Relaxed structures: Au8Al3 with Ag on 3 of 32 Au sites

The cell and atoms relaxed within their starting symmetry. The learned potential PET-MAD chose the sites of any additives.

The crystal (Ag3Al12Au29), relaxed in r2SCAN:
44
Lattice="7.7911 0.0075 -0.0078 3.902 6.6944 0.0167 3.8835 2.2773 14.1515" pbc="T T T"
Al 7.81 4.494 0.452
Au 6.441 2.125 0.701
Au 2.756 4.491 0.706
Au 2.523 0.171 0.751
Au 3.93 2.297 2.17
Au 8.811 2.71 2.22
Au 8.843 6.25 2.232
Au 5.816 4.487 2.262
Au 11.729 6.624 2.68
Al 6.396 2.233 3.518
Al 10.434 4.343 3.521
Al 6.6 6.81 3.543
Au 7.828 4.471 4.433
Au 8.776 1.676 4.833
Au 9.744 6.705 4.849
Au 3.894 2.184 4.903
Ag 4.994 4.831 4.912
Au 10.317 4.33 6.298
Au 6.415 2.412 6.358
Au 6.633 6.675 6.362
Al 11.681 6.719 6.702
Al 7.781 4.487 7.123
Al 3.882 2.267 7.467
Au 8.962 2.283 7.79
Au 5.216 4.649 7.839
Au 9.169 6.582 7.79
Ag 10.539 4.188 9.231
Au 5.832 2.294 9.303
Au 11.672 6.818 9.277
Au 6.814 7.245 9.306
Au 7.726 4.403 9.811
Al 9.028 2.127 10.635
Al 5.118 4.663 10.611
Al 9.194 6.743 10.619
Au 3.836 2.382 11.417
Au 9.739 4.504 11.908
Au 6.814 6.246 11.924
Ag 6.655 2.611 11.976
Au 11.695 6.692 12.016
Au 9.113 2.169 13.418
Au 5.08 4.502 13.43
Au 9.178 6.906 13.437
Al 7.788 4.531 13.748
Al 11.676 2.305 14.105
